Relaxed structures from a DFT study of Mn at the Σ9 (221)[1-10] symmetric tilt grain boundary in fcc Rh

They can include metastable forms and reference structures, such as a clean host or a free molecule. Learned potentials proposed many of the starting structures, and made any amorphous part.

A periodic cell (MnRh151, net moment 2.5 μB), relaxed in r2SCAN with the first 24 atoms held:
152
Lattice="5.3749 8.0623 0 -5.3749 8.0623 0 0 0 24.6096" pbc="T T T"
Rh 0.672 2.05 0.546
Rh -2.016 10.112 0.546
Rh 0.672 10.112 0.546
Rh 3.359 10.112 0.546
Rh -0.672 4.211 1.101
Rh 2.016 4.21 1.101
Rh -0.672 12.273 1.101
Rh 2.016 12.273 1.101
Rh -2.016 6.545 1.684
Rh 0.672 6.545 1.684
Rh 3.359 6.545 1.684
Rh 0.672 14.607 1.684
Rh -0.672 2.514 22.925
Rh -3.359 10.576 22.925
Rh -0.672 10.576 22.925
Rh 2.016 10.576 22.925
Rh -4.703 8.241 23.508
Rh -2.016 8.241 23.508
Rh 0.672 8.241 23.508
Rh 3.359 8.241 23.508
Rh -3.359 6.081 24.064
Rh -0.672 6.081 24.064
Rh 2.016 6.081 24.064
Rh -0.672 14.143 24.064
Rh -3.36 8.728 2.364
Rh -0.672 8.728 2.363
Rh 2.016 8.728 2.364
Rh 4.701 8.728 2.364
Rh 0.671 2.918 3.012
Rh -2.016 10.977 3.019
Rh 0.671 10.98 3.012
Rh 3.359 10.981 3.011
Rh -3.36 5.165 3.609
Rh -0.672 5.164 3.609
Rh 2.015 5.165 3.607
Rh -0.672 13.227 3.607
Rh -4.704 7.387 4.243
Rh -2.017 7.386 4.245
Rh 0.67 7.387 4.243
Rh 3.358 7.387 4.251
Rh -0.675 1.565 4.902
Rh -3.362 9.624 4.905
Rh -0.671 9.624 4.904
Rh 2.016 9.628 4.902
Rh -2.015 3.825 5.518
Rh 0.672 3.825 5.52
Rh -2.015 11.886 5.508
Rh 0.673 11.887 5.519
Rh -3.36 6.045 6.152
Rh -0.671 6.045 6.153
Rh 2.016 6.047 6.155
Rh -0.672 14.109 6.155
Rh -4.698 8.27 6.776
Rh -2.016 8.266 6.789
Rh 0.665 8.271 6.775
Rh 3.358 8.262 6.789
Rh -0.67 2.459 7.401
Rh -3.358 10.525 7.401
Rh -0.673 10.525 7.401
Rh 2.015 10.522 7.402
Rh -2.015 12.77 8.048
Rh -2.015 4.704 8.058
Rh 0.679 4.705 8.06
Rh 0.666 12.768 8.06
Rh -3.361 6.922 8.698
Rh -0.67 6.922 8.698
Rh 2.016 6.919 8.713
Rh -0.673 14.982 8.712
Rh 0.666 1.096 9.29
Rh -2.016 9.174 9.293
Rh 0.677 9.158 9.29
Rh 3.359 9.162 9.289
Rh -0.671 3.359 9.933
Rh 2.01 3.363 9.926
Rh -0.666 11.425 9.926
Rh 2.014 11.422 9.933
Rh -2.016 5.539 10.63
Rh 0.667 5.534 10.629
Mn 3.358 5.515 10.633
Rh 0.675 13.597 10.629
Rh -3.361 7.893 11.203
Rh -0.67 7.892 11.203
Rh 2.02 7.892 11.21
Rh 4.698 7.89 11.207
Rh 0.668 1.987 11.759
Rh -2.017 10.063 11.753
Rh 0.671 10.051 11.759
Rh 3.358 10.054 11.758
Rh -3.365 6.029 12.852
Rh -0.673 6.029 12.852
Rh 2.011 6.027 12.852
Rh -0.673 14.089 12.852
Rh -2.018 3.868 13.399
Rh 0.674 3.87 13.392
Rh -2.017 11.93 13.414
Rh 0.666 11.933 13.392
Rh -0.676 1.528 13.988
Rh -3.361 9.592 13.985
Rh -0.679 9.592 13.985
Rh 2.012 9.589 13.987
Rh -4.7 7.411 14.677
Rh -2.017 7.406 14.67
Rh 0.665 7.411 14.676
Rh 3.357 7.403 14.661
Rh -3.362 5.152 15.315
Rh -0.671 5.152 15.314
Rh 2.016 5.152 15.318
Rh -0.674 13.214 15.318
Rh 0.671 2.906 15.913
Rh -2.017 10.965 15.922
Rh 0.67 10.968 15.913
Rh 3.357 10.968 15.913
Rh -3.362 8.742 16.548
Rh -0.671 8.742 16.548
Rh 2.016 8.744 16.55
Rh 4.701 8.744 16.55
Rh -2.016 6.5 17.208
Rh 0.671 6.502 17.21
Rh 3.358 6.502 17.206
Rh 0.671 14.564 17.21
Rh -0.675 4.24 17.822
Rh 2.012 4.241 17.825
Rh -0.674 12.303 17.825
Rh 2.012 12.303 17.821
Rh 0.67 2.022 18.457
Rh -2.017 10.083 18.456
Rh 0.67 10.084 18.457
Rh 3.358 10.084 18.457
Rh -3.359 7.865 19.091
Rh -0.672 7.864 19.091
Rh 2.015 7.864 19.09
Rh 4.703 7.864 19.09
Rh -2.018 5.603 19.704
Rh 0.669 5.603 19.705
Rh 3.357 5.603 19.704
Rh 0.67 13.666 19.705
Rh -0.674 3.364 20.365
Rh 2.012 3.363 20.366
Rh -0.673 11.425 20.366
Rh 2.013 11.426 20.365
Rh 0.67 1.138 20.998
Rh -2.017 9.2 20.997
Rh 0.671 9.2 20.998
Rh 3.358 9.2 20.997
Rh -3.361 6.952 21.596
Rh -0.674 6.953 21.596
Rh 2.014 6.952 21.596
Rh -0.673 15.014 21.596
Rh -2.017 4.701 22.245
Rh 0.67 4.702 22.245
Rh -2.017 12.764 22.245
Rh 0.67 12.764 22.245

A slab (MnRh151, net moment 2.9 μB), relaxed in r2SCAN with the first 24 atoms held:
152
Lattice="5.3749 8.0623 0 -5.3749 8.0623 0 0 0 36.47" pbc="T T F"
Rh -0.674 2.498 16.539
Rh -3.361 10.56 16.539
Rh -0.673 10.56 16.539
Rh 2.014 10.56 16.539
Rh -4.705 8.234 17.149
Rh -2.017 8.234 17.149
Rh 0.67 8.234 17.149
Rh 3.358 8.234 17.149
Rh -3.361 6.07 17.683
Rh -0.674 6.07 17.683
Rh 2.014 6.069 17.683
Rh -0.673 14.132 17.683
Rh 0.67 2.067 18.78
Rh -2.017 10.13 18.78
Rh 0.67 10.13 18.78
Rh 3.358 10.13 18.78
Rh -0.674 4.225 19.342
Rh 2.014 4.225 19.342
Rh -0.673 12.287 19.342
Rh 2.014 12.287 19.342
Rh -2.017 6.571 19.915
Rh 0.67 6.571 19.915
Rh 3.358 6.571 19.915
Rh 0.67 14.633 19.915
Rh -3.365 5.97 6.5
Rh -0.678 5.97 6.5
Rh 2.01 5.971 6.5
Rh -0.678 14.033 6.5
Rh -2.022 3.79 7.075
Rh 0.666 3.789 7.075
Rh -2.022 11.852 7.076
Rh 0.666 11.852 7.075
Rh -0.678 1.584 7.682
Rh -3.365 9.646 7.682
Rh -0.678 9.646 7.682
Rh 2.01 9.646 7.682
Rh -4.707 7.411 8.236
Rh -2.019 7.411 8.236
Rh 0.668 7.411 8.237
Rh 3.356 7.411 8.236
Rh -3.361 5.149 8.933
Rh -0.673 5.149 8.933
Rh 2.014 5.149 8.933
Rh -0.673 13.212 8.933
Rh 0.671 2.881 9.568
Rh -2.016 10.944 9.568
Rh 0.671 10.944 9.569
Rh 3.358 10.944 9.568
Rh -3.361 8.699 10.166
Rh -0.673 8.699 10.166
Rh 2.014 8.699 10.166
Rh 4.702 8.699 10.166
Rh -2.018 6.473 10.822
Rh 0.67 6.473 10.822
Rh 3.357 6.474 10.822
Rh 0.67 14.536 10.822
Rh -0.675 4.231 11.431
Rh 2.012 4.231 11.431
Rh -0.675 12.293 11.431
Rh 2.012 12.293 11.431
Rh 0.669 2.007 12.081
Rh -2.019 10.069 12.081
Rh 0.669 10.069 12.081
Rh 3.356 10.069 12.081
Rh -3.361 7.854 12.703
Rh -0.674 7.854 12.703
Rh 2.014 7.854 12.703
Rh 4.701 7.854 12.703
Rh -2.018 5.595 13.331
Rh 0.67 5.595 13.331
Rh 3.357 5.595 13.331
Rh 0.669 13.658 13.331
Rh -0.675 3.347 13.989
Rh 2.012 3.347 13.989
Rh -0.675 11.41 13.989
Rh 2.012 11.41 13.989
Rh 0.669 1.122 14.62
Rh -2.019 9.184 14.62
Rh 0.669 9.184 14.62
Rh 3.356 9.184 14.62
Rh -3.363 6.948 15.224
Rh -0.675 6.948 15.224
Rh 2.012 6.948 15.224
Rh -0.675 15.011 15.224
Rh -2.019 4.691 15.861
Rh 0.669 4.691 15.861
Rh -2.018 12.753 15.861
Rh 0.668 12.753 15.861
Rh -3.363 8.752 20.603
Rh -0.675 8.753 20.607
Rh 2.014 8.752 20.603
Rh 4.7 8.754 20.609
Rh 0.669 2.946 21.249
Rh 3.357 11.009 21.249
Rh -2.022 11.003 21.253
Rh 0.673 11.003 21.253
Rh -3.362 5.19 21.85
Rh -0.674 5.19 21.849
Rh 2.014 5.19 21.85
Rh -0.674 13.249 21.838
Rh -4.707 7.412 22.482
Rh -2.019 7.412 22.481
Rh 0.67 7.412 22.481
Rh 3.358 7.412 22.481
Rh -0.673 1.593 23.14
Rh -3.358 9.659 23.134
Rh -0.673 9.66 23.142
Rh 2.012 9.659 23.134
Rh -2.018 3.856 23.766
Rh 0.672 3.856 23.766
Rh -2.014 11.921 23.767
Rh 0.669 11.92 23.767
Rh -3.37 6.074 24.392
Rh -0.674 6.071 24.389
Rh 2.022 6.074 24.392
Rh -0.674 14.139 24.389
Rh -4.702 8.299 25.039
Rh -2.017 8.292 25.04
Rh 0.67 8.292 25.039
Rh 3.354 8.299 25.039
Rh -0.673 2.469 25.648
Rh -3.365 10.531 25.645
Rh -0.673 10.539 25.645
Rh 2.019 10.531 25.644
Rh -2.019 4.702 26.303
Rh 0.674 4.701 26.303
Rh -2.012 12.77 26.305
Rh 0.667 12.769 26.305
Rh -3.366 6.947 26.905
Rh -0.671 6.946 26.903
Rh 2.023 6.946 26.905
Mn -0.672 15.012 26.92
Rh 0.67 1.145 27.536
Rh -2.015 9.221 27.532
Rh 0.672 9.219 27.532
Rh 3.361 9.208 27.536
Rh -0.674 3.417 28.227
Rh 2.018 3.423 28.232
Rh -0.674 11.488 28.228
Rh 2.009 11.485 28.233
Rh -2.02 5.654 28.788
Rh 0.669 5.653 28.788
Rh 3.361 5.653 28.786
Rh 0.665 13.715 28.785
Rh -3.369 7.858 29.389
Rh -0.675 7.86 29.39
Rh 2.018 7.858 29.389
Rh 4.7 7.859 29.377
Rh 0.673 1.985 29.963
Rh -2.019 10.04 29.965
Rh 0.668 10.04 29.965
Rh 3.352 10.047 29.963

A slab (MnRh151, net moment 5.7 μB), relaxed in r2SCAN with the first 24 atoms held:
152
Lattice="5.3749 8.0623 0 -5.3749 8.0623 0 0 0 36.47" pbc="T T F"
Rh -0.674 2.498 16.539
Rh -3.361 10.56 16.539
Rh -0.673 10.56 16.539
Rh 2.014 10.56 16.539
Rh -4.705 8.234 17.149
Rh -2.017 8.234 17.149
Rh 0.67 8.234 17.149
Rh 3.358 8.234 17.149
Rh -3.361 6.07 17.683
Rh -0.674 6.07 17.683
Rh 2.014 6.069 17.683
Rh -0.673 14.132 17.683
Rh 0.67 2.067 18.78
Rh -2.017 10.13 18.78
Rh 0.67 10.13 18.78
Rh 3.358 10.13 18.78
Rh -0.674 4.225 19.342
Rh 2.014 4.225 19.342
Rh -0.673 12.287 19.342
Rh 2.014 12.287 19.342
Rh -2.017 6.571 19.915
Rh 0.67 6.571 19.915
Rh 3.358 6.571 19.915
Rh 0.67 14.633 19.915
Rh -3.365 5.971 6.5
Rh -0.677 5.971 6.5
Rh 2.01 5.971 6.5
Rh -0.677 14.033 6.5
Rh -2.021 3.79 7.075
Rh 0.666 3.79 7.075
Rh -2.021 11.852 7.075
Rh 0.666 11.852 7.075
Rh -0.677 1.584 7.682
Rh -3.365 9.647 7.682
Rh -0.677 9.647 7.682
Rh 2.01 9.647 7.682
Rh -4.706 7.411 8.236
Rh -2.019 7.411 8.236
Rh 0.669 7.411 8.236
Rh 3.356 7.411 8.236
Rh -3.36 5.15 8.933
Rh -0.673 5.15 8.933
Rh 2.014 5.15 8.933
Rh -0.673 13.212 8.933
Rh 0.671 2.882 9.569
Rh -2.016 10.944 9.569
Rh 0.671 10.944 9.569
Rh 3.359 10.944 9.569
Rh -3.36 8.699 10.166
Rh -0.673 8.699 10.166
Rh 2.015 8.699 10.166
Rh 4.702 8.699 10.166
Rh -2.017 6.474 10.822
Rh 0.67 6.474 10.822
Rh 3.357 6.474 10.822
Rh 0.67 14.536 10.822
Rh -0.675 4.231 11.431
Rh 2.013 4.231 11.431
Rh -0.675 12.294 11.431
Rh 2.013 12.294 11.431
Rh 0.669 2.007 12.081
Rh -2.018 10.069 12.081
Rh 0.669 10.069 12.081
Rh 3.357 10.069 12.081
Rh -3.361 7.854 12.703
Rh -0.674 7.854 12.703
Rh 2.014 7.854 12.703
Rh 4.701 7.854 12.703
Rh -2.018 5.595 13.331
Rh 0.67 5.595 13.331
Rh 3.357 5.595 13.331
Rh 0.67 13.658 13.331
Rh -0.675 3.347 13.989
Rh 2.012 3.348 13.989
Rh -0.675 11.41 13.989
Rh 2.012 11.41 13.989
Rh 0.669 1.122 14.62
Rh -2.019 9.185 14.62
Rh 0.669 9.184 14.62
Rh 3.356 9.184 14.62
Rh -3.362 6.948 15.224
Rh -0.675 6.948 15.224
Rh 2.012 6.948 15.224
Rh -0.675 15.01 15.224
Rh -2.019 4.691 15.861
Rh 0.669 4.691 15.861
Rh -2.019 12.753 15.861
Rh 0.668 12.753 15.861
Rh -3.363 8.754 20.607
Rh -0.675 8.754 20.607
Rh 2.012 8.754 20.607
Rh 4.7 8.753 20.607
Rh 0.669 2.942 21.248
Rh 0.668 11.004 21.249
Rh -2.019 11.005 21.253
Rh 3.356 11.004 21.251
Rh -3.364 5.186 21.849
Rh -0.672 5.186 21.848
Rh 2.015 5.189 21.845
Rh -0.676 13.252 21.845
Rh -4.707 7.411 22.48
Rh -2.019 7.409 22.477
Rh 0.668 7.412 22.48
Rh 3.356 7.41 22.48
Rh -0.673 1.593 23.142
Rh -3.36 9.657 23.143
Rh -0.675 9.657 23.143
Rh 2.013 9.655 23.142
Rh -2.017 3.859 23.764
Rh 0.665 3.859 23.756
Rh -2.018 11.916 23.765
Rh 0.675 11.922 23.756
Rh -3.361 6.071 24.39
Rh -0.675 6.071 24.389
Rh 2.011 6.07 24.388
Rh -0.673 14.132 24.389
Rh -4.697 8.295 25.044
Rh -2.019 8.295 25.036
Rh 0.659 8.296 25.044
Rh 3.356 8.292 25.041
Rh -0.674 2.471 25.646
Rh -3.364 10.541 25.649
Rh -0.671 10.541 25.649
Rh 2.014 10.533 25.645
Rh -2.017 4.699 26.3
Rh 0.675 4.689 26.298
Rh -2.017 12.753 26.305
Rh 0.666 12.752 26.298
Rh -3.355 6.949 26.905
Rh -0.678 6.948 26.905
Rh 2.011 6.939 26.903
Rh -0.67 15.001 26.903
Rh 0.677 1.147 27.539
Mn -2.017 9.208 27.541
Rh 0.664 9.21 27.538
Rh 3.358 9.211 27.532
Rh -0.676 3.416 28.223
Rh 2.014 3.402 28.237
Rh -0.675 11.463 28.233
Rh 2.014 11.479 28.223
Rh 3.354 5.648 28.785
Rh -2.02 5.655 28.786
Rh 0.664 5.651 28.787
Rh 0.67 13.713 28.788
Rh -3.359 7.861 29.381
Rh -0.681 7.861 29.38
Rh 2.017 7.852 29.391
Rh 4.692 7.85 29.391
Rh 0.665 1.968 29.959
Rh -2.02 10.042 29.956
Rh 0.67 10.03 29.959
Rh 3.355 10.036 29.962

A slab (MnRh151, net moment 3.2 μB), relaxed in r2SCAN with the first 24 atoms held:
152
Lattice="5.3749 8.0623 0 -5.3749 8.0623 0 0 0 36.47" pbc="T T F"
Rh -0.674 2.498 16.539
Rh -3.361 10.56 16.539
Rh -0.673 10.56 16.539
Rh 2.014 10.56 16.539
Rh -4.705 8.234 17.149
Rh -2.017 8.234 17.149
Rh 0.67 8.234 17.149
Rh 3.358 8.234 17.149
Rh -3.361 6.07 17.683
Rh -0.674 6.07 17.683
Rh 2.014 6.069 17.683
Rh -0.673 14.132 17.683
Rh 0.67 2.067 18.78
Rh -2.017 10.13 18.78
Rh 0.67 10.13 18.78
Rh 3.358 10.13 18.78
Rh -0.674 4.225 19.342
Rh 2.014 4.225 19.342
Rh -0.673 12.287 19.342
Rh 2.014 12.287 19.342
Rh -2.017 6.571 19.915
Rh 0.67 6.571 19.915
Rh 3.358 6.571 19.915
Rh 0.67 14.633 19.915
Rh -3.365 5.971 6.5
Rh -0.677 5.971 6.5
Rh 2.01 5.971 6.5
Rh -0.677 14.033 6.5
Rh -2.021 3.79 7.075
Rh 0.666 3.79 7.076
Rh -2.021 11.852 7.075
Rh 0.666 11.852 7.075
Rh -0.677 1.584 7.682
Rh -3.365 9.647 7.682
Rh -0.677 9.647 7.682
Rh 2.01 9.647 7.682
Rh -4.706 7.411 8.236
Rh -2.019 7.411 8.236
Rh 0.669 7.411 8.236
Rh 3.356 7.411 8.236
Rh -3.36 5.15 8.933
Rh -0.673 5.15 8.933
Rh 2.014 5.15 8.933
Rh -0.673 13.212 8.933
Rh 0.671 2.882 9.569
Rh -2.016 10.944 9.569
Rh 0.671 10.944 9.569
Rh 3.359 10.944 9.569
Rh -3.36 8.699 10.166
Rh -0.673 8.699 10.166
Rh 2.015 8.699 10.166
Rh 4.702 8.699 10.166
Rh -2.017 6.474 10.822
Rh 0.67 6.474 10.822
Rh 3.357 6.474 10.822
Rh 0.67 14.536 10.822
Rh -0.675 4.231 11.431
Rh 2.013 4.231 11.431
Rh -0.675 12.294 11.431
Rh 2.013 12.294 11.431
Rh 0.669 2.007 12.081
Rh -2.018 10.069 12.081
Rh 0.669 10.069 12.081
Rh 3.357 10.069 12.081
Rh -3.361 7.854 12.703
Rh -0.674 7.854 12.703
Rh 2.014 7.854 12.703
Rh 4.701 7.854 12.703
Rh -2.018 5.595 13.331
Rh 0.67 5.595 13.331
Rh 3.357 5.595 13.331
Rh 0.67 13.658 13.331
Rh -0.675 3.347 13.989
Rh 2.012 3.348 13.989
Rh -0.675 11.41 13.989
Rh 2.012 11.41 13.989
Rh 0.669 1.122 14.62
Rh -2.018 9.184 14.62
Rh 0.669 9.184 14.62
Rh 3.356 9.184 14.62
Rh -3.363 6.948 15.224
Rh -0.675 6.948 15.224
Rh 2.012 6.948 15.224
Rh -0.675 15.01 15.224
Rh -2.019 4.691 15.861
Rh 0.669 4.691 15.861
Rh -2.019 12.753 15.861
Rh 0.669 12.753 15.861
Rh -3.363 8.754 20.608
Rh -0.675 8.754 20.608
Rh 2.012 8.752 20.605
Rh 4.7 8.753 20.606
Rh 0.668 2.943 21.25
Rh -2.019 11.006 21.251
Rh 0.669 11.005 21.25
Rh 3.356 11.005 21.25
Rh -3.361 5.189 21.847
Rh -0.675 5.189 21.847
Rh 2.014 5.187 21.847
Rh -0.676 13.249 21.847
Rh -4.708 7.409 22.479
Rh -2.019 7.412 22.493
Rh 0.669 7.41 22.479
Rh 3.356 7.411 22.478
Rh -0.674 1.591 23.14
Rh -3.363 9.657 23.14
Rh -0.673 9.657 23.14
Rh 2.013 9.654 23.14
Rh -2.018 3.852 23.763
Rh 0.669 3.852 23.759
Rh -2.018 11.913 23.77
Rh 0.67 11.914 23.759
Rh -3.366 6.065 24.391
Rh -0.671 6.066 24.39
Rh 2.014 6.07 24.384
Rh -0.676 14.132 24.383
Rh -4.705 8.293 25.041
Rh -2.019 8.287 25.02
Rh 0.666 8.293 25.041
Rh 3.356 8.292 25.037
Rh -0.673 2.474 25.646
Rh 2.013 10.537 25.646
Rh -3.359 10.536 25.652
Rh -0.676 10.535 25.652
Rh -2.016 4.705 26.307
Rh 0.665 4.705 26.286
Rh -2.017 12.761 26.303
Rh 0.676 12.767 26.287
Rh -3.357 6.948 26.909
Rh -0.676 6.948 26.909
Rh 2.014 6.938 26.902
Rh -0.672 15 26.901
Rh 0.677 1.151 27.542
Rh 0.663 9.214 27.542
Rh 3.357 9.209 27.532
Rh -2.018 9.217 27.553
Rh -0.67 3.412 28.224
Rh 2.011 3.406 28.235
Rh -0.674 11.468 28.235
Rh 2.008 11.474 28.224
Rh 0.669 5.636 28.79
Rh 3.354 5.632 28.786
Rh -2.021 5.655 28.794
Rh 0.663 13.699 28.791
Rh 2.008 7.846 29.394
Rh 4.698 7.845 29.393
Rh -3.371 7.86 29.394
Rh -0.671 7.86 29.395
Rh 0.638 1.971 29.967
Rh 0.695 10.034 29.968
Rh 3.354 10.032 29.968
Mn -2.021 10.091 30.066

A slab (MnRh151, net moment 4.5 μB), relaxed in r2SCAN with the first 24 atoms held:
152
Lattice="5.3749 8.0623 0 -5.3749 8.0623 0 0 0 36.47" pbc="T T F"
Rh -0.674 2.498 16.539
Rh -3.361 10.56 16.539
Rh -0.673 10.56 16.539
Rh 2.014 10.56 16.539
Rh -4.705 8.234 17.149
Rh -2.017 8.234 17.149
Rh 0.67 8.234 17.149
Rh 3.358 8.234 17.149
Rh -3.361 6.07 17.683
Rh -0.674 6.07 17.683
Rh 2.014 6.069 17.683
Rh -0.673 14.132 17.683
Rh 0.67 2.067 18.78
Rh -2.017 10.13 18.78
Rh 0.67 10.13 18.78
Rh 3.358 10.13 18.78
Rh -0.674 4.225 19.342
Rh 2.014 4.225 19.342
Rh -0.673 12.287 19.342
Rh 2.014 12.287 19.342
Rh -2.017 6.571 19.915
Rh 0.67 6.571 19.915
Rh 3.358 6.571 19.915
Rh 0.67 14.633 19.915
Rh -3.365 5.971 6.5
Rh -0.677 5.971 6.5
Rh 2.01 5.971 6.5
Rh -0.677 14.034 6.5
Rh -2.021 3.79 7.075
Rh 0.667 3.79 7.075
Rh -2.021 11.853 7.075
Rh 0.667 11.852 7.075
Rh -0.677 1.585 7.682
Rh -3.364 9.647 7.682
Rh -0.677 9.647 7.682
Rh 2.01 9.647 7.682
Rh -4.706 7.412 8.236
Rh -2.019 7.412 8.236
Rh 0.669 7.412 8.236
Rh 3.356 7.412 8.236
Rh -3.36 5.15 8.933
Rh -0.673 5.15 8.933
Rh 2.015 5.15 8.933
Rh -0.673 13.212 8.933
Rh 0.672 2.882 9.569
Rh -2.016 10.944 9.569
Rh 0.671 10.944 9.569
Rh 3.359 10.944 9.569
Rh -3.36 8.699 10.166
Rh -0.673 8.699 10.166
Rh 2.015 8.699 10.166
Rh 4.702 8.699 10.166
Rh -2.017 6.474 10.822
Rh 0.67 6.474 10.822
Rh 3.358 6.474 10.822
Rh 0.67 14.536 10.822
Rh -0.675 4.231 11.431
Rh 2.013 4.231 11.431
Rh -0.675 12.294 11.431
Rh 2.013 12.294 11.431
Rh 0.669 2.007 12.081
Rh -2.018 10.069 12.081
Rh 0.669 10.069 12.081
Rh 3.357 10.069 12.081
Rh -3.361 7.854 12.703
Rh -0.673 7.854 12.704
Rh 2.014 7.854 12.703
Rh 4.701 7.854 12.704
Rh -2.018 5.595 13.331
Rh 0.67 5.595 13.331
Rh 3.357 5.595 13.331
Rh 0.67 13.658 13.331
Rh -0.675 3.347 13.989
Rh 2.012 3.348 13.989
Rh -0.675 11.41 13.989
Rh 2.013 11.41 13.989
Rh 0.669 1.122 14.62
Rh -2.018 9.184 14.62
Rh 0.669 9.184 14.62
Rh 3.357 9.184 14.62
Rh -3.362 6.948 15.224
Rh -0.675 6.948 15.224
Rh 2.013 6.948 15.224
Rh -0.675 15.01 15.224
Rh -2.019 4.691 15.861
Rh 0.669 4.691 15.861
Rh -2.019 12.753 15.861
Rh 0.669 12.753 15.861
Rh -3.362 8.753 20.605
Rh -0.675 8.752 20.607
Rh 2.013 8.753 20.605
Rh 4.7 8.753 20.608
Rh 0.668 2.942 21.249
Rh 3.357 11.005 21.25
Rh -2.019 11.004 21.251
Rh 0.669 11.004 21.251
Rh -3.362 5.187 21.846
Rh -0.674 5.187 21.847
Rh 2.013 5.187 21.846
Rh -0.675 13.246 21.856
Rh -4.706 7.409 22.479
Rh -2.019 7.409 22.478
Rh 0.669 7.409 22.478
Rh 3.355 7.409 22.479
Rh -0.674 1.588 23.144
Rh -3.362 9.65 23.136
Rh -0.674 9.652 23.139
Rh 2.014 9.65 23.137
Rh -2.015 3.853 23.762
Rh 0.668 3.853 23.762
Rh -2.021 11.91 23.77
Rh 0.674 11.91 23.769
Rh -3.365 6.069 24.387
Rh -0.675 6.069 24.385
Rh 2.015 6.069 24.387
Rh -0.674 14.128 24.377
Rh -4.706 8.291 25.044
Rh -2.02 8.291 25.039
Rh 0.67 8.291 25.039
Rh 3.357 8.291 25.043
Rh -0.674 2.47 25.646
Rh -3.356 10.54 25.632
Rh 2.009 10.542 25.632
Rh -0.674 10.535 25.65
Rh -2.017 4.697 26.3
Rh 0.672 4.697 26.3
Rh -2.012 12.766 26.302
Rh 0.667 12.766 26.302
Rh -3.369 6.942 26.908
Rh -0.673 6.943 26.901
Rh 2.023 6.942 26.908
Rh -0.673 15.022 26.933
Rh 0.662 1.144 27.547
Rh -2.019 9.213 27.532
Rh 0.673 9.214 27.532
Rh 3.365 9.206 27.546
Rh -0.675 3.393 28.226
Rh 2.013 3.402 28.223
Rh -0.675 11.477 28.235
Rh 2.012 11.464 28.223
Rh -2.023 5.637 28.785
Rh 0.668 5.637 28.785
Rh 3.334 5.638 28.788
Rh 0.686 13.7 28.788
Rh -0.677 7.848 29.399
Rh 1.993 7.85 29.39
Rh -3.348 7.851 29.39
Mn 4.698 7.811 29.536
Rh 0.653 1.964 29.974
Rh -2.026 10.03 29.969
Rh 0.672 10.029 29.969
Rh 3.369 10.027 29.973
